Relaxed structures: R-3m RbHoSe2(10-14) on I-42d CuBSe2(101)

3 cells of RbHoSe2(10-14) on 4 of CuBSe2(101), with [12-3-1] along [010]; the film is strained by +3.9% and −3.8% in the plane and −0.1% along its normal. The learned potential PET-MAD placed the film on the substrate, for up to three pairs of terminations. DFT then relaxed up to 6 Å on each side of the interface, with the rest of the substrate held and the rest of the film rigid, and the same atoms of each slab alone.

The interface (32 B, 32 Cu, 18 Ho, 18 Rb and 100 Se atoms), relaxed in r2SCAN+rVV10:
200
Lattice="10.5466 0 0 5.2733 10.9908 0 0 0 50.4" pbc="T T F"
Se 3.919 0.525 7.476
Se 9.192 0.525 7.476
Se 6.556 6.02 7.476
Se 11.829 6.02 7.476
Se 3.727 3.812 8.174
Se 9 3.812 8.174
Se 6.363 9.307 8.174
Se 11.637 9.307 8.174
B 2.926 1.992 8.36
B 8.2 1.992 8.36
B 5.563 7.487 8.36
B 10.836 7.487 8.36
B 2.629 5.412 8.894
B 7.902 5.412 8.894
B 5.266 10.907 8.894
B 10.539 10.907 8.894
Se 1.237 1.632 9.29
Se 6.511 1.632 9.29
Se 3.874 7.128 9.29
Se 9.147 7.128 9.29
Cu 5.215 3.471 10.022
Cu 10.489 3.471 10.022
Cu 7.852 8.966 10.022
Cu 13.125 8.966 10.022
Se 6.841 5.069 10.648
Se 12.115 5.069 10.648
Se 9.478 10.565 10.648
Se 14.751 10.565 10.648
Cu 2.64 1.29 11.181
Cu 7.914 1.29 11.181
Cu 5.277 6.785 11.181
Cu 10.55 6.785 11.181
Se 3.953 3.096 11.997
Se 9.226 3.096 11.997
Se 6.589 8.592 11.997
Se 11.863 8.592 11.997
B 2.634 4.658 12.373
B 7.908 4.658 12.373
B 5.271 10.153 12.373
B 10.544 10.153 12.373
Se 1.075 0.86 12.941
Se 6.348 0.86 12.941
Se 3.712 6.356 12.941
Se 8.985 6.356 12.941
B 5.273 2.55 13.519
B 10.547 2.55 13.519
B 7.91 8.046 13.519
B 13.183 8.046 13.519
Se 6.592 4.124 13.884
Se 11.865 4.124 13.884
Se 9.228 9.619 13.884
Se 14.502 9.619 13.884
Cu 2.637 0.435 14.676
Cu 7.91 0.435 14.676
Cu 5.273 5.931 14.676
Cu 10.547 5.931 14.676
Se 4.198 2.125 15.254
Se 9.472 2.125 15.254
Se 6.835 7.621 15.254
Se 12.108 7.621 15.254
Cu 2.637 3.815 15.832
Cu 7.91 3.815 15.832
Cu 5.273 9.311 15.832
Cu 10.547 9.311 15.832
Se 1.318 0.127 16.624
Se 6.592 0.127 16.624
Se 3.955 5.622 16.624
Se 9.228 5.622 16.624
B 5.273 1.7 16.989
B 10.547 1.7 16.989
B 7.91 7.196 16.989
B 13.183 7.196 16.989
Se 6.348 3.39 17.567
Se 11.622 3.39 17.567
Se 8.985 8.886 17.567
Se 14.258 8.886 17.567
B 5.273 5.08 18.146
B 10.547 5.08 18.146
B 7.91 10.576 18.146
B 13.183 10.576 18.146
Se 3.955 1.159 18.511
Se 9.228 1.159 18.511
Se 6.592 6.654 18.511
Se 11.865 6.654 18.511
Cu 2.637 2.965 19.302
Cu 7.91 2.965 19.302
Cu 5.273 8.461 19.302
Cu 10.547 8.461 19.302
Se 9.465 4.648 19.898
Se 4.193 4.655 19.889
Se 6.862 10.142 19.909
Se 12.072 10.166 19.862
Cu 5.192 0.817 20.506
Cu 10.569 0.824 20.454
Cu 7.865 6.309 20.505
Cu 13.173 6.32 20.455
Se 6.542 2.646 21.184
Se 1.327 2.655 21.222
Se 9.219 8.126 21.216
Se 14.454 8.177 21.173
B 5.265 4.208 21.633
B 10.559 4.203 21.634
B 13.132 9.716 21.595
B 7.957 9.707 21.657
Se 8.944 0.415 22.108
Se 6.282 5.922 22.231
Se 11.626 5.899 22.172
Se 3.738 0.391 22.325
B 7.829 2.087 22.674
B 10.56 7.629 22.709
B 5.148 7.659 22.711
B 2.563 2.096 22.781
Se 11.766 9.262 23.097
Se 3.96 3.66 23.19
Se 9.166 3.652 23.151
Se 6.589 9.126 23.159
Cu 0.216 0.202 23.464
Cu 2.874 5.705 23.599
Cu 8.113 5.723 23.648
Se 6.977 1.501 24.4
Cu 4.961 0.193 24.451
Se 1.652 1.688 24.536
Se 9.822 7.135 24.525
Se 4.289 7.329 24.491
Cu 7.688 7.963 24.889
Cu 5.45 3.188 24.968
Cu 13.068 8.798 25.015
Cu 10.142 2.68 25.066
Se 4.201 0.06 26.724
Rb 5.718 10.26 26.683
Ho 6.758 1.185 27.143
Rb 2.507 3.077 27.239
Se 5.857 3.864 27.172
Se 7.524 7.511 27.216
Ho 10.258 8.422 27.179
Se 9.488 2.23 27.326
Se 12.937 9.454 27.302
Ho 8.522 4.883 27.376
Rb 4.062 6.567 27.425
Se 11.198 5.771 27.503
Se 6.785 1.154 30.015
Rb 3.228 0.305 30.062
Se 8.494 4.814 30.127
Se 10.276 8.51 30.053
Ho 9.47 2.146 30.262
Ho 11.197 5.842 30.298
Ho 12.952 9.492 30.261
Rb 5.038 3.97 30.358
Rb 6.79 7.688 30.356
Se 5.083 10.492 30.427
Se 1.584 3.166 30.5
Se 3.328 6.836 30.541
Se 9.373 2.179 33.141
Se 11.131 5.843 33.141
Se 12.889 9.506 33.141
Ho 1.542 3.199 33.349
Ho 3.3 6.863 33.349
Ho 5.057 10.526 33.349
Rb 5.941 1.372 33.351
Rb 7.699 5.036 33.351
Rb 9.456 8.7 33.351
Se 2.503 0.562 33.559
Se 4.261 4.225 33.559
Se 6.019 7.889 33.559
Se 12.042 3.265 36.224
Se 13.8 6.928 36.224
Se 15.558 10.592 36.224
Ho 2.453 0.621 36.432
Rb 8.609 2.458 36.434
Ho 4.21 4.285 36.432
Rb 10.367 6.122 36.434
Ho 5.968 7.949 36.432
Rb 12.125 9.785 36.434
Se 5.172 1.647 36.642
Se 6.929 5.311 36.642
Se 8.687 8.975 36.642
Se 2.427 0.641 39.367
Se 4.185 4.305 39.367
Se 5.942 7.969 39.367
Ho 5.1 1.651 39.556
Se 7.84 2.636 39.624
Rb 11.335 3.468 39.571
Ho 6.858 5.315 39.556
Se 9.598 6.299 39.624
Rb 13.093 7.131 39.571
Ho 8.616 8.979 39.556
Se 11.356 9.963 39.624
Rb 14.85 10.795 39.571
Se 5.205 1.614 42.45
Ho 7.936 2.606 42.387
Se 6.963 5.278 42.45
Ho 9.694 6.27 42.387
Se 8.721 8.942 42.45
Ho 11.452 9.934 42.387
Rb 1.724 0.794 42.879
Se 10.506 3.654 42.858
Rb 3.482 4.457 42.879
Se 12.264 7.317 42.858
Rb 5.24 8.121 42.879
Se 14.022 10.981 42.858

The strained slab of R-3m RbHoSe2(10-14) alone (18 Ho, 18 Rb and 36 Se atoms), relaxed in r2SCAN+rVV10:
72
Lattice="10.5466 0 0 5.2733 10.9908 0 0 0 30.24" pbc="T T F"
Se 4.107 0.166 7.206
Rb 2.306 3.025 7.162
Se 5.865 3.83 7.205
Rb 4.059 6.688 7.161
Se 7.624 7.493 7.205
Rb 5.825 10.353 7.152
Se 9.369 2.214 7.616
Se 11.127 5.878 7.616
Se 12.885 9.542 7.616
Ho 6.657 1.218 7.694
Ho 8.415 4.882 7.694
Ho 10.174 8.545 7.694
Se 6.758 1.187 10.422
Se 8.516 4.851 10.422
Se 10.274 8.514 10.422
Rb 3.24 0.351 10.484
Ho 9.479 2.174 10.495
Rb 5.001 4.02 10.479
Ho 11.237 5.838 10.495
Rb 6.759 7.684 10.479
Ho 12.995 9.502 10.495
Se 1.593 3.189 10.679
Se 3.351 6.853 10.68
Se 5.108 10.517 10.679
Se 9.403 2.191 13.382
Se 11.161 5.854 13.382
Se 12.919 9.518 13.382
Rb 5.971 1.384 13.592
Ho 1.572 3.211 13.59
Rb 7.728 5.048 13.592
Ho 3.329 6.874 13.59
Rb 9.486 8.711 13.592
Ho 5.087 10.538 13.59
Se 2.533 0.573 13.8
Se 4.291 4.237 13.8
Se 6.048 7.901 13.8
Se 12.072 3.276 16.464
Se 13.83 6.94 16.464
Se 15.588 10.604 16.464
Ho 2.482 0.633 16.673
Rb 8.639 2.47 16.675
Ho 4.24 4.297 16.673
Rb 10.397 6.133 16.675
Ho 5.998 7.96 16.673
Rb 12.155 9.797 16.675
Se 5.202 1.659 16.883
Se 6.959 5.323 16.883
Se 8.717 8.986 16.883
Se 2.457 0.653 19.608
Se 4.215 4.317 19.608
Se 5.972 7.98 19.608
Ho 5.13 1.663 19.797
Rb 11.365 3.479 19.811
Ho 6.888 5.327 19.797
Rb 13.123 7.143 19.811
Ho 8.646 8.99 19.797
Rb 14.88 10.806 19.811
Se 7.87 2.647 19.865
Se 9.628 6.311 19.865
Se 11.386 9.975 19.865
Ho 7.966 2.618 22.627
Ho 9.724 6.282 22.627
Ho 11.482 9.945 22.627
Se 5.235 1.626 22.69
Se 6.993 5.29 22.69
Se 8.751 8.953 22.69
Se 8.778 0.002 23.099
Rb 1.754 0.805 23.12
Se 10.536 3.666 23.099
Rb 3.512 4.469 23.12
Se 12.294 7.329 23.099
Rb 5.27 8.133 23.12

The interface (32 B, 32 Cu, 18 Ho, 18 Rb and 100 Se atoms), relaxed in r2SCAN+rVV10:
200
Lattice="10.5466 0 0 5.2733 10.9908 0 0 0 50.4" pbc="T T F"
Se 1.959 2.655 7.219
Se 7.232 2.655 7.219
Se 4.596 8.151 7.219
Se 9.869 8.151 7.219
Cu 5.356 1.523 7.489
Cu 10.63 1.523 7.489
Cu 7.993 7.018 7.489
Cu 13.266 7.018 7.489
Cu 5.524 3.924 8.271
Cu 10.797 3.924 8.271
Cu 8.16 9.419 8.271
Cu 13.434 9.419 8.271
Se 3.881 0.511 8.821
Se 9.154 0.511 8.821
Se 6.517 6.006 8.821
Se 11.791 6.006 8.821
B 2.577 2.156 9.12
B 7.85 2.156 9.12
B 5.213 7.652 9.12
B 10.487 7.652 9.12
Se 3.709 3.82 9.749
Se 8.982 3.82 9.749
Se 6.346 9.315 9.749
Se 11.619 9.315 9.749
B 5.276 0.025 10.318
B 10.549 0.025 10.318
B 7.913 5.52 10.318
B 13.186 5.52 10.318
Se 1.303 1.599 10.685
Se 6.576 1.599 10.685
Se 3.94 7.095 10.685
Se 9.213 7.095 10.685
Cu 5.271 3.41 11.474
Cu 10.544 3.41 11.474
Cu 7.908 8.906 11.474
Cu 13.181 8.906 11.474
Se 6.835 5.089 12.049
Se 12.109 5.089 12.049
Se 9.472 10.585 12.049
Se 14.745 10.585 12.049
Cu 2.637 1.285 12.624
Cu 7.91 1.285 12.624
Cu 5.273 6.781 12.624
Cu 10.547 6.781 12.624
Se 3.955 3.092 13.416
Se 9.228 3.092 13.416
Se 6.592 8.588 13.416
Se 11.865 8.588 13.416
B 2.637 4.666 13.781
B 7.91 4.666 13.781
B 5.273 10.161 13.781
B 10.547 10.161 13.781
Se 1.075 0.86 14.359
Se 6.348 0.86 14.359
Se 3.712 6.356 14.359
Se 8.985 6.356 14.359
B 5.273 2.55 14.937
B 10.547 2.55 14.937
B 7.91 8.046 14.937
B 13.183 8.046 14.937
Se 6.592 4.124 15.302
Se 11.865 4.124 15.302
Se 9.228 9.619 15.302
Se 14.502 9.619 15.302
Cu 2.637 0.435 16.094
Cu 7.91 0.435 16.094
Cu 5.273 5.931 16.094
Cu 10.547 5.931 16.094
Se 4.198 2.125 16.672
Se 9.472 2.125 16.672
Se 6.835 7.621 16.672
Se 12.108 7.621 16.672
Cu 2.637 3.815 17.251
Cu 7.91 3.815 17.251
Cu 5.273 9.311 17.251
Cu 10.547 9.311 17.251
Se 1.318 0.127 18.043
Se 6.592 0.127 18.043
Se 3.955 5.622 18.043
Se 9.228 5.622 18.043
B 5.273 1.7 18.407
B 10.547 1.7 18.407
B 7.91 7.196 18.407
B 13.183 7.196 18.407
Se 6.348 3.39 18.986
Se 11.622 3.39 18.986
Se 8.985 8.886 18.986
Se 14.258 8.886 18.986
B 7.904 10.586 19.546
B 5.257 5.072 19.56
B 10.528 5.076 19.568
B 13.169 10.578 19.559
Se 3.955 1.153 19.937
Se 9.202 1.161 19.921
Se 6.564 6.65 19.922
Se 11.855 6.635 19.938
Cu 2.619 2.943 20.793
Cu 7.875 2.947 20.755
Cu 5.226 8.43 20.814
Cu 10.546 8.445 20.758
Se 6.814 10.175 21.24
Se 4.215 4.644 21.303
Se 9.439 4.647 21.284
Se 12.093 10.175 21.282
Cu 10.384 0.731 21.907
Cu 5.252 0.867 21.925
Cu 7.795 6.243 21.893
Cu 13.076 6.205 21.927
Se 11.71 2.56 22.603
Se 9.087 8.085 22.571
Se 6.585 2.637 22.704
Se 14.337 8.064 22.654
B 7.903 9.821 22.946
B 5.305 4.233 23.047
B 10.471 4.246 23.03
B 13.151 9.8 23.043
B 2.882 2.214 23.462
B 5.529 7.712 23.469
B 10.749 7.688 23.503
Se 3.708 0.415 23.702
Se 8.963 0.36 23.747
Se 6.344 5.907 23.743
Se 11.558 5.877 23.759
B 7.861 2.083 24.276
Se 6.521 9.22 24.322
Se 3.827 3.694 24.408
Se 11.726 9.176 24.383
Se 9.257 3.61 24.542
Se 7.048 1.731 26.164
Rb 10.972 0.921 26.569
Se 14.353 9.089 27.192
Ho 4.528 2.853 27.327
Se 5.508 5.413 27.279
Rb 7.402 8.193 27.309
Ho 11.732 9.984 27.355
Se 3.819 0.115 27.51
Se 1.92 3.819 27.548
Rb 8.933 4.675 27.472
Ho 13.513 6.471 27.596
Se 10.797 7.405 27.55
Se 4.715 2.755 30.156
Se 11.736 10.12 30.168
Rb 8.255 1.904 30.275
Se 13.45 6.429 30.325
Ho 3.751 0.108 30.355
Ho 1.98 3.733 30.402
Ho 10.767 7.445 30.423
Rb 4.685 9.263 30.386
Rb 6.354 5.612 30.475
Se 1.073 1.097 30.568
Se 9.855 4.774 30.631
Se 8.107 8.431 30.609
Se 3.818 0.113 33.266
Se 2.061 3.777 33.266
Se 10.849 7.44 33.266
Ho 1.103 1.133 33.474
Rb 5.493 2.97 33.476
Ho 9.892 4.797 33.474
Rb 3.736 6.634 33.476
Ho 8.134 8.46 33.474
Rb 12.524 10.297 33.476
Se 8.931 2.159 33.684
Se 7.173 5.823 33.684
Se 5.415 9.486 33.684
Se 1.15 1.199 36.349
Se 9.938 4.862 36.349
Se 8.181 8.526 36.349
Rb 4.582 0.392 36.559
Ho 8.981 2.219 36.557
Rb 2.825 4.056 36.559
Ho 7.224 5.883 36.557
Rb 11.613 7.719 36.559
Ho 5.466 9.546 36.557
Se 6.262 3.245 36.767
Se 4.505 6.909 36.767
Se 13.293 10.572 36.767
Se 9.007 2.239 39.492
Se 7.249 5.903 39.492
Se 5.492 9.566 39.492
Se 5.352 0.57 39.749
Rb 1.857 1.402 39.695
Ho 6.334 3.249 39.681
Se 3.594 4.233 39.749
Rb 10.646 5.065 39.695
Ho 4.576 6.913 39.681
Se 12.383 7.897 39.749
Rb 8.888 8.729 39.695
Ho 13.365 10.576 39.681
Ho 5.256 0.54 42.511
Ho 3.498 4.204 42.511
Ho 12.287 7.868 42.511
Se 6.229 3.212 42.575
Se 4.471 6.876 42.575
Se 13.26 10.539 42.575
Se 2.686 1.588 42.983
Rb 9.71 2.391 43.004
Se 11.475 5.252 42.983
Rb 7.952 6.055 43.004
Se 9.717 8.915 42.983
Rb 6.194 9.719 43.004
